Relaxed crystal structures

Pr2MoC2 (P42/mnm), relaxed in r2SCAN:
{"group": "P4_2/mnm", "cell": {"a": 5.852, "c": 10.508}, "sites": [["Pr", "8j", 0.1968, 0.1968, 0.3446], ["Mo", "4f", 0.1752, 0.1752, 0], ["C", "4c", 0, 0.5, 0], ["C", "4e", 0, 0, 0.1406]]}

Ti2Mo2C3 (C2/m), relaxed in r2SCAN:
{"group": "C2/m", "cell": {"a": 10.071, "b": 3.045, "c": 5.271, "beta": 101.48}, "sites": [["Ti", "4i", 0.3749, 0, 0.1232], ["Mo", "4i", 0.1329, 0, 0.363], ["C", "2a", 0, 0, 0], ["C", "4i", 0.2501, 0, 0.7542]]}

Sc2Mo2C3 (C2/m), relaxed in r2SCAN:
{"group": "C2/m", "cell": {"a": 10.955, "b": 3.199, "c": 5.471, "beta": 108.14}, "sites": [["Sc", "4i", 0.3839, 0, 0.1551], ["Mo", "4i", 0.1501, 0, 0.3331], ["C", "2a", 0, 0, 0], ["C", "4i", 0.2463, 0, 0.7427]]}
